Relaxed structures from a DFT study of O on Si's site at the antiphase boundary on (110) in SiC (F-43m)

They can include metastable forms and reference structures, such as a clean host or a free molecule. Learned potentials proposed many of the starting structures, and made any amorphous part.

A guest at one site (C176OSi175), relaxed in r2SCAN:
352
Lattice="6.1609 -8.7129 0 6.1609 8.7129 0 0 0 34.0665" pbc="T T T"
Si 4.622 -6.332 0.684
C 6.163 -5.244 0.704
Si 1.54 -1.975 0.676
Si 4.62 -1.97 0.671
Si 7.701 -1.971 0.676
Si 10.782 -1.97 0.671
C 3.079 -0.885 0.682
C 6.161 -0.882 0.68
C 9.241 -0.882 0.68
Si 4.62 2.38 0.684
Si 7.701 2.382 0.677
C 3.078 3.469 0.704
C 6.16 3.47 0.684
C 9.243 3.47 0.684
C 6.162 7.828 0.682
Si 7.701 -6.325 0.771
Si 6.134 -8.54 2.242
Si 3.081 -4.148 2.225
Si 6.159 -4.134 2.224
Si 9.244 -4.134 2.224
C 7.701 -3.056 2.207
C 4.614 -3.049 2.198
Si 3.108 0.173 2.242
Si 6.164 0.204 2.227
Si 9.239 0.204 2.227
C 4.622 1.289 2.214
C 7.701 1.293 2.208
C 10.781 1.289 2.214
Si 6.16 4.565 2.225
C 4.628 5.664 2.198
C 7.701 5.65 2.206
C 1.54 1.21 2.344
Si 4.607 -6.329 3.74
Si 1.54 -1.982 3.739
Si 4.629 -1.984 3.741
Si 7.701 -1.974 3.741
Si 10.773 -1.984 3.741
O 1.54 1.921 3.698
Si 4.635 2.383 3.74
Si 7.701 2.385 3.74
C 5.961 -5.09 3.786
C 3.096 -0.913 3.777
C 6.163 -0.889 3.777
C 9.239 -0.889 3.777
C 6.177 3.473 3.776
C 9.226 3.473 3.776
C 3.281 3.623 3.786
C 6.146 7.8 3.777
C 1.54 1.248 5.081
C 4.624 1.289 5.247
C 10.778 1.289 5.247
Si 6.142 -8.518 5.301
Si 3.081 -4.144 5.326
Si 6.158 -4.124 5.339
Si 9.244 -4.124 5.339
C 7.701 -3.054 5.259
C 4.611 -3.048 5.266
Si 3.1 0.195 5.301
Si 6.164 0.209 5.325
Si 9.238 0.209 5.325
C 7.701 1.291 5.252
Si 6.161 4.569 5.326
C 7.701 5.649 5.255
C 4.631 5.665 5.266
Si 7.701 -6.334 6.636
Si 4.623 -6.338 6.766
Si 1.54 -1.979 6.771
Si 4.616 -1.97 6.779
Si 7.701 -1.975 6.779
Si 10.786 -1.97 6.779
Si 4.619 2.375 6.766
Si 7.701 2.375 6.773
C 6.163 -5.245 6.888
C 3.074 -0.879 6.903
C 6.16 -0.883 6.909
C 9.242 -0.883 6.909
C 3.079 3.468 6.888
C 6.16 3.468 6.903
C 9.242 3.468 6.903
C 6.168 7.834 6.903
C 6.164 -4.561 8.377
C 3.078 -0.192 8.378
C 6.16 -0.194 8.392
C 9.242 -0.194 8.392
C 3.078 4.152 8.377
C 6.161 4.157 8.388
C 9.242 4.157 8.388
C 6.163 8.521 8.378
Si 4.621 -3.463 8.515
Si 7.701 -3.465 8.515
Si 1.54 0.897 8.459
Si 4.621 0.9 8.516
Si 7.701 0.898 8.521
Si 10.782 0.9 8.516
Si 4.62 5.25 8.515
Si 7.701 5.251 8.517
Si 6.161 -5.655 9.957
C 4.621 -2.379 10.039
C 7.701 -2.381 10.04
Si 3.079 -1.296 9.962
Si 6.161 -1.297 9.968
Si 9.241 -1.297 9.968
C 1.54 1.976 9.998
C 4.621 1.978 10.042
C 7.701 1.978 10.046
C 10.782 1.978 10.042
Si 3.08 3.058 9.957
Si 6.161 3.059 9.969
Si 9.241 3.059 9.969
C 4.621 6.333 10.039
C 7.701 6.334 10.04
Si 6.162 7.417 9.962
C 6.162 -4.56 11.514
C 3.08 -0.2 11.514
C 6.161 -0.202 11.521
C 9.241 -0.202 11.521
Si 1.54 0.886 11.532
C 3.08 4.153 11.514
C 6.161 4.156 11.52
C 9.241 4.156 11.52
C 6.161 8.512 11.514
Si 4.621 -3.471 11.553
Si 7.701 -3.472 11.554
Si 4.621 0.886 11.554
Si 7.701 0.885 11.558
Si 10.781 0.886 11.554
Si 4.621 5.242 11.553
Si 7.701 5.243 11.555
Si 6.161 -5.651 13.068
C 4.621 -2.383 13.088
C 7.701 -2.384 13.089
Si 3.08 -1.293 13.07
Si 6.161 -1.295 13.073
Si 9.241 -1.295 13.073
C 1.54 1.973 13.073
C 4.621 1.974 13.089
C 7.701 1.974 13.091
C 10.781 1.974 13.089
Si 3.081 3.062 13.068
Si 6.161 3.062 13.073
Si 9.241 3.062 13.073
C 4.621 6.33 13.088
C 7.701 6.331 13.088
Si 6.161 7.419 13.07
C 6.161 -4.561 14.615
Si 4.621 -3.471 14.623
Si 7.701 -3.471 14.624
C 3.081 -0.203 14.615
C 6.161 -0.204 14.618
C 9.241 -0.204 14.618
Si 1.54 0.886 14.616
Si 4.621 0.886 14.624
Si 7.701 0.886 14.626
Si 10.781 0.886 14.624
C 3.08 4.152 14.615
C 6.161 4.153 14.618
C 9.241 4.153 14.618
Si 4.621 5.242 14.623
Si 7.701 5.243 14.624
C 6.161 8.509 14.615
Si 6.161 -5.651 16.161
C 4.621 -2.383 16.162
C 7.701 -2.384 16.163
Si 3.08 -1.294 16.162
Si 6.161 -1.294 16.163
Si 9.241 -1.294 16.163
C 1.54 1.973 16.157
C 4.621 1.973 16.163
C 7.701 1.973 16.164
C 10.781 1.973 16.163
Si 3.081 3.062 16.161
Si 6.161 3.062 16.163
Si 9.241 3.062 16.163
C 4.621 6.33 16.162
C 7.701 6.33 16.163
Si 6.161 7.419 16.162
C 6.161 -4.562 17.707
Si 4.621 -3.471 17.701
Si 7.701 -3.472 17.701
C 3.081 -0.205 17.707
C 6.161 -0.205 17.709
C 9.241 -0.205 17.709
Si 1.54 0.885 17.699
Si 4.621 0.885 17.701
Si 7.701 0.885 17.702
Si 10.781 0.885 17.701
C 3.08 4.151 17.707
C 6.161 4.152 17.709
C 9.241 4.152 17.709
Si 4.621 5.242 17.701
Si 7.701 5.242 17.701
C 6.161 8.508 17.707
C 4.621 -2.384 19.237
C 7.701 -2.385 19.237
C 1.54 1.972 19.236
C 4.621 1.972 19.237
C 7.701 1.972 19.238
C 10.782 1.972 19.237
C 4.621 6.329 19.237
C 7.701 6.329 19.237
Si 6.161 -5.652 19.253
Si 3.08 -1.296 19.253
Si 6.161 -1.296 19.254
Si 9.241 -1.296 19.254
Si 3.081 3.06 19.253
Si 6.161 3.061 19.254
Si 9.241 3.061 19.254
Si 6.161 7.417 19.253
C 6.161 -4.56 20.808
Si 4.621 -3.473 20.772
Si 7.701 -3.473 20.772
C 3.081 -0.204 20.808
C 6.161 -0.204 20.808
C 9.241 -0.204 20.808
Si 1.54 0.884 20.772
Si 4.621 0.884 20.772
Si 7.701 0.883 20.772
Si 10.782 0.884 20.772
C 3.08 4.152 20.808
C 6.161 4.153 20.808
C 9.241 4.153 20.808
Si 4.621 5.24 20.772
Si 7.701 5.24 20.772
C 6.161 8.509 20.808
C 4.621 -2.382 22.287
C 7.701 -2.383 22.287
C 1.54 1.974 22.288
C 4.621 1.974 22.287
C 7.701 1.974 22.287
C 10.782 1.974 22.287
C 4.621 6.331 22.287
C 7.701 6.331 22.287
Si 6.161 -5.657 22.362
Si 3.081 -1.3 22.362
Si 6.161 -1.3 22.362
Si 9.241 -1.3 22.362
Si 3.081 3.056 22.362
Si 6.161 3.056 22.362
Si 9.241 3.056 22.361
Si 6.161 7.413 22.362
Si 4.621 -3.463 23.814
Si 7.701 -3.463 23.814
Si 1.54 0.893 23.815
Si 4.621 0.893 23.814
Si 7.701 0.893 23.813
Si 10.782 0.893 23.814
Si 4.621 5.25 23.814
Si 7.701 5.25 23.813
C 6.161 -4.557 23.945
C 3.081 -0.2 23.944
C 6.161 -0.201 23.944
C 9.241 -0.201 23.944
C 3.081 4.155 23.945
C 6.161 4.156 23.943
C 9.241 4.156 23.943
C 6.161 8.512 23.944
C 6.161 -5.245 25.433
C 3.08 -0.887 25.432
C 6.161 -0.888 25.431
C 9.241 -0.888 25.431
C 3.081 3.468 25.433
C 6.161 3.469 25.431
C 9.241 3.469 25.431
C 6.161 7.826 25.432
Si 4.621 -6.338 25.562
Si 7.701 -6.339 25.566
Si 1.54 -1.981 25.562
Si 4.621 -1.982 25.562
Si 7.701 -1.982 25.562
Si 10.782 -1.982 25.562
Si 4.621 2.375 25.562
Si 7.701 2.375 25.561
Si 6.161 -8.501 27.016
Si 3.08 -4.145 27.013
Si 6.161 -4.146 27.015
Si 9.241 -4.146 27.015
Si 3.081 0.212 27.016
Si 6.161 0.211 27.013
Si 9.241 0.211 27.013
Si 6.161 4.568 27.013
C 4.621 -3.063 27.088
C 7.701 -3.063 27.088
C 1.54 1.294 27.095
C 4.621 1.294 27.088
C 7.701 1.294 27.086
C 10.782 1.294 27.088
C 4.621 5.65 27.088
C 7.701 5.651 27.088
Si 4.621 -6.329 28.603
Si 7.701 -6.329 28.614
C 6.161 -5.242 28.57
Si 1.54 -1.971 28.603
Si 4.621 -1.972 28.603
Si 7.701 -1.973 28.603
Si 10.782 -1.972 28.603
C 3.08 -0.884 28.569
C 6.161 -0.885 28.566
C 9.241 -0.885 28.566
Si 4.621 2.384 28.603
Si 7.701 2.385 28.601
C 3.081 3.471 28.57
C 6.161 3.472 28.566
C 9.241 3.472 28.566
C 6.161 7.829 28.569
Si 6.161 -8.505 30.125
Si 6.162 -4.15 30.124
Si 9.241 -4.15 30.124
Si 3.08 -4.148 30.119
C 4.621 -3.061 30.137
C 7.701 -3.062 30.137
Si 3.081 0.208 30.125
Si 6.161 0.207 30.119
Si 9.241 0.207 30.119
C 4.621 1.296 30.137
C 7.701 1.296 30.134
C 10.782 1.296 30.137
Si 6.161 4.564 30.119
C 4.621 5.652 30.137
C 7.701 5.653 30.136
C 1.54 1.296 30.157
Si 4.621 -6.33 31.673
Si 7.701 -6.33 31.702
C 6.162 -5.242 31.672
Si 1.54 -1.973 31.673
Si 4.621 -1.974 31.672
Si 7.701 -1.974 31.672
Si 10.781 -1.974 31.672
C 3.08 -0.881 31.67
C 6.161 -0.884 31.663
C 9.241 -0.884 31.663
Si 4.621 2.383 31.673
Si 7.701 2.384 31.668
C 3.08 3.471 31.672
C 6.161 3.473 31.662
C 9.242 3.473 31.662
C 6.162 7.832 31.67
Si 6.161 -8.503 33.218
Si 3.082 -4.152 33.208
Si 6.165 -4.156 33.217
Si 9.238 -4.156 33.217
C 4.623 -3.065 33.208
C 7.701 -3.063 33.209
Si 3.08 0.21 33.218
Si 6.161 0.208 33.206
Si 9.241 0.208 33.206
C 4.62 1.296 33.21
C 7.701 1.296 33.205
C 10.782 1.296 33.21
Si 6.16 4.561 33.208
C 4.618 5.648 33.208
C 7.701 5.65 33.207
C 1.54 1.297 33.268

A guest at one site (C176OSi175), relaxed in r2SCAN:
352
Lattice="6.1609 -8.7129 0 6.1609 8.7129 0 0 0 34.0665" pbc="T T T"
Si 4.594 -6.333 0.658
C 5.945 -5.096 0.675
Si 1.539 -1.97 0.667
Si 4.619 -1.977 0.669
Si 7.702 -1.988 0.677
Si 10.776 -1.981 0.678
C 3.082 -0.882 0.679
C 6.166 -0.896 0.683
C 9.24 -0.891 0.681
Si 4.642 2.341 0.693
Si 7.691 2.375 0.672
C 6.151 3.464 0.686
C 9.211 3.474 0.675
C 6.161 7.834 0.669
C 3.062 3.364 0.813
O 1.877 2.382 0.991
Si 6.211 -8.432 2.159
Si 3.082 -4.144 2.218
Si 6.159 -4.135 2.232
C 7.71 -3.065 2.219
C 4.614 -3.042 2.218
Si 3.134 0.207 2.22
Si 6.193 0.194 2.231
Si 9.262 0.209 2.22
C 4.667 1.279 2.226
C 7.722 1.292 2.209
C 10.8 1.31 2.195
C 1.678 1.411 2.184
Si 6.168 4.564 2.225
C 4.63 5.654 2.213
C 7.703 5.658 2.204
Si 9.249 -4.144 2.274
Si 4.64 -6.318 3.734
Si 1.558 -1.955 3.729
Si 4.633 -1.961 3.746
Si 7.721 -1.969 3.748
Si 10.814 -1.942 3.728
Si 7.72 2.387 3.74
C 6.206 7.882 3.739
Si 7.735 -6.284 3.762
C 6.179 -5.228 3.78
C 3.095 -0.87 3.779
C 6.183 -0.887 3.786
C 9.262 -0.876 3.775
Si 4.646 2.387 3.752
C 3.114 3.491 3.817
C 6.181 3.477 3.779
C 9.257 3.478 3.773
C 10.799 1.305 5.249
C 4.654 5.679 5.25
C 7.719 5.666 5.247
Si 6.183 -8.481 5.317
Si 3.096 -4.135 5.324
Si 6.179 -4.133 5.332
Si 9.273 -4.12 5.348
C 4.637 -3.054 5.257
C 7.723 -3.054 5.263
Si 3.098 0.223 5.33
Si 6.181 0.216 5.334
Si 9.261 0.221 5.328
C 1.561 1.308 5.252
C 4.641 1.298 5.262
C 7.719 1.299 5.255
Si 6.183 4.581 5.327
Si 4.637 -6.329 6.776
Si 7.722 -6.322 6.78
Si 1.557 -1.972 6.775
Si 4.636 -1.974 6.782
Si 7.72 -1.972 6.785
Si 10.805 -1.966 6.78
Si 4.641 2.385 6.784
Si 7.718 2.383 6.778
C 6.178 -5.235 6.91
C 3.097 -0.879 6.909
C 6.178 -0.882 6.914
C 9.26 -0.878 6.91
C 3.104 3.485 6.918
C 6.179 3.479 6.908
C 9.257 3.478 6.906
C 6.181 7.839 6.902
C 6.176 -4.549 8.396
C 3.096 -0.192 8.395
C 6.176 -0.194 8.398
C 9.257 -0.192 8.396
C 3.097 4.165 8.403
C 6.176 4.164 8.395
C 9.255 4.163 8.394
C 6.178 8.525 8.391
Si 4.635 -3.456 8.527
Si 7.717 -3.455 8.53
Si 1.557 0.903 8.525
Si 4.636 0.901 8.528
Si 7.715 0.901 8.526
Si 10.796 0.903 8.524
Si 4.637 5.259 8.527
Si 7.715 5.258 8.523
Si 6.174 -5.65 9.976
Si 3.093 -1.294 9.976
Si 6.174 -1.294 9.978
Si 9.254 -1.293 9.977
C 10.794 1.981 10.05
Si 3.094 3.063 9.98
Si 6.174 3.062 9.976
Si 9.254 3.062 9.975
C 7.714 6.337 10.049
Si 6.175 7.421 9.974
C 4.633 -2.376 10.051
C 7.714 -2.375 10.053
C 1.554 1.981 10.051
C 4.634 1.98 10.053
C 7.714 1.98 10.051
C 4.635 6.339 10.051
C 6.172 -4.556 11.529
C 3.091 -0.199 11.528
C 6.171 -0.199 11.53
C 9.252 -0.199 11.529
C 3.091 4.158 11.53
C 6.171 4.157 11.528
C 9.252 4.157 11.527
C 6.172 8.514 11.527
Si 4.631 -3.469 11.564
Si 7.712 -3.469 11.566
Si 1.551 0.888 11.564
Si 4.631 0.887 11.565
Si 7.711 0.888 11.564
Si 10.792 0.888 11.563
Si 4.632 5.245 11.564
Si 7.711 5.244 11.563
Si 6.169 -5.65 13.08
C 4.629 -2.382 13.097
C 7.709 -2.382 13.098
Si 3.089 -1.294 13.08
Si 6.169 -1.294 13.081
Si 9.25 -1.294 13.081
C 1.549 1.975 13.097
C 4.629 1.975 13.098
C 7.709 1.975 13.097
C 10.79 1.975 13.097
Si 3.089 3.063 13.081
Si 6.169 3.063 13.08
Si 9.249 3.063 13.08
C 4.629 6.332 13.097
C 7.709 6.331 13.096
Si 6.169 7.419 13.08
C 6.167 -4.561 14.624
Si 4.626 -3.472 14.631
Si 7.707 -3.471 14.632
C 3.086 -0.205 14.624
C 6.167 -0.204 14.625
C 9.247 -0.204 14.624
Si 1.546 0.885 14.631
Si 4.626 0.885 14.631
Si 7.707 0.885 14.631
Si 10.787 0.885 14.631
C 3.086 4.152 14.625
C 6.167 4.152 14.624
C 9.247 4.152 14.624
Si 4.626 5.242 14.631
Si 7.707 5.241 14.63
C 6.167 8.508 14.624
Si 6.164 -5.653 16.168
C 4.624 -2.385 16.168
C 7.704 -2.385 16.169
Si 3.084 -1.297 16.168
Si 6.164 -1.296 16.168
Si 9.245 -1.296 16.168
C 1.544 1.971 16.168
C 4.624 1.971 16.168
C 7.704 1.971 16.168
C 10.785 1.971 16.168
Si 3.084 3.06 16.168
Si 6.164 3.06 16.168
Si 9.245 3.06 16.168
C 4.624 6.328 16.168
C 7.704 6.328 16.168
Si 6.164 7.416 16.168
C 6.162 -4.565 17.712
Si 4.622 -3.475 17.705
Si 7.702 -3.475 17.705
C 3.081 -0.208 17.712
C 6.162 -0.208 17.712
C 9.242 -0.208 17.712
Si 1.541 0.881 17.704
Si 4.622 0.881 17.705
Si 7.702 0.881 17.705
Si 10.782 0.881 17.705
C 3.081 4.148 17.712
C 6.162 4.148 17.712
C 9.242 4.148 17.712
Si 4.622 5.238 17.705
Si 7.702 5.238 17.705
C 6.162 8.505 17.712
C 4.619 -2.389 19.239
C 7.7 -2.389 19.24
C 1.539 1.967 19.238
C 4.619 1.967 19.239
C 7.7 1.967 19.24
C 10.78 1.967 19.239
C 4.619 6.324 19.239
C 7.7 6.324 19.239
Si 6.159 -5.658 19.255
Si 3.079 -1.301 19.255
Si 6.159 -1.301 19.256
Si 9.24 -1.301 19.256
Si 3.079 3.055 19.256
Si 6.159 3.055 19.256
Si 9.24 3.055 19.256
Si 6.159 7.411 19.255
C 6.157 -4.567 20.807
Si 4.617 -3.48 20.771
Si 7.697 -3.48 20.772
C 3.076 -0.21 20.807
C 6.157 -0.21 20.808
C 9.237 -0.21 20.808
Si 1.536 0.877 20.771
Si 4.617 0.877 20.772
Si 7.697 0.877 20.772
Si 10.778 0.877 20.772
C 3.076 4.146 20.808
C 6.157 4.146 20.808
C 9.237 4.146 20.808
Si 4.617 5.233 20.772
Si 7.697 5.233 20.772
C 6.157 8.502 20.807
C 4.614 -2.39 22.285
C 7.695 -2.39 22.286
C 1.534 1.966 22.283
C 4.614 1.967 22.286
C 7.695 1.966 22.286
C 10.775 1.966 22.285
C 4.614 6.323 22.286
C 7.695 6.323 22.285
Si 6.154 -5.665 22.359
Si 3.074 -1.308 22.359
Si 6.154 -1.308 22.36
Si 9.235 -1.309 22.361
Si 3.074 3.048 22.36
Si 6.155 3.048 22.36
Si 9.235 3.048 22.36
Si 6.154 7.404 22.359
Si 4.612 -3.473 23.808
Si 7.692 -3.473 23.81
Si 1.531 0.883 23.807
Si 4.612 0.883 23.81
Si 7.693 0.883 23.811
Si 10.773 0.883 23.81
Si 4.612 5.239 23.811
Si 7.693 5.239 23.809
C 6.152 -4.567 23.938
C 3.071 -0.211 23.938
C 6.152 -0.21 23.94
C 9.233 -0.211 23.941
C 3.071 4.146 23.941
C 6.152 4.145 23.941
C 9.233 4.146 23.94
C 6.152 8.501 23.939
C 6.149 -5.256 25.423
C 3.069 -0.9 25.423
C 6.15 -0.9 25.426
C 9.23 -0.901 25.427
C 3.068 3.456 25.427
C 6.149 3.456 25.426
C 9.23 3.456 25.425
C 6.148 7.811 25.424
Si 4.609 -6.35 25.556
Si 7.689 -6.35 25.55
Si 1.528 -1.994 25.555
Si 4.609 -1.993 25.554
Si 7.689 -1.994 25.558
Si 10.769 -1.996 25.558
Si 4.609 2.362 25.558
Si 7.69 2.362 25.557
Si 6.146 -8.518 27.004
Si 3.067 -4.158 27.005
Si 6.146 -4.158 27.003
Si 9.227 -4.16 27.009
Si 3.066 0.197 27.003
Si 6.148 0.198 27.008
Si 9.228 0.197 27.008
Si 6.147 4.553 27.008
C 4.607 -3.076 27.077
C 7.687 -3.077 27.082
C 1.525 1.277 27.069
C 4.607 1.279 27.082
C 7.688 1.279 27.082
C 10.768 1.279 27.079
C 4.606 5.634 27.082
C 7.687 5.635 27.079
Si 4.605 -6.344 28.593
Si 7.681 -6.346 28.58
C 6.144 -5.256 28.552
Si 1.524 -1.987 28.592
Si 4.605 -1.985 28.59
Si 7.686 -1.987 28.597
Si 10.763 -1.991 28.598
C 3.064 -0.9 28.553
C 6.146 -0.899 28.56
C 9.226 -0.901 28.561
Si 4.604 2.369 28.597
Si 7.687 2.37 28.596
C 3.062 3.453 28.562
C 6.145 3.455 28.56
C 9.226 3.457 28.557
C 6.142 7.808 28.555
Si 6.136 -8.529 30.108
Si 3.064 -4.162 30.108
Si 6.143 -4.164 30.104
Si 9.219 -4.172 30.119
C 4.606 -3.077 30.119
C 7.684 -3.079 30.13
Si 3.059 0.193 30.106
Si 6.146 0.193 30.114
Si 9.225 0.19 30.115
C 1.515 1.276 30.102
C 4.603 1.28 30.132
C 7.686 1.281 30.131
C 10.763 1.28 30.128
Si 6.143 4.546 30.113
C 4.596 5.624 30.13
C 7.683 5.635 30.125
Si 7.673 -6.343 31.641
C 6.141 -5.249 31.648
Si 4.603 -1.985 31.648
C 3.069 -0.908 31.638
C 6.118 7.785 31.645
Si 4.603 -6.34 31.66
Si 1.519 -1.988 31.657
Si 7.687 -1.996 31.667
Si 10.743 -2.018 31.672
C 6.149 -0.901 31.657
C 9.221 -0.905 31.661
Si 4.603 2.365 31.671
Si 7.686 2.371 31.664
C 3.056 3.445 31.67
C 6.143 3.458 31.661
C 9.224 3.464 31.655
C 1.517 1.133 32.987
Si 6.127 -8.531 33.181
Si 3.061 -4.153 33.197
Si 9.176 -4.23 33.246
Si 6.134 -4.15 33.183
C 4.593 -3.053 33.187
C 7.684 -3.086 33.212
Si 3.077 0.185 33.19
Si 6.154 0.189 33.202
Si 9.227 0.193 33.2
C 4.612 1.278 33.209
C 7.688 1.283 33.202
C 10.761 1.284 33.195
Si 6.142 4.546 33.207
C 4.577 5.598 33.235
C 7.679 5.646 33.2
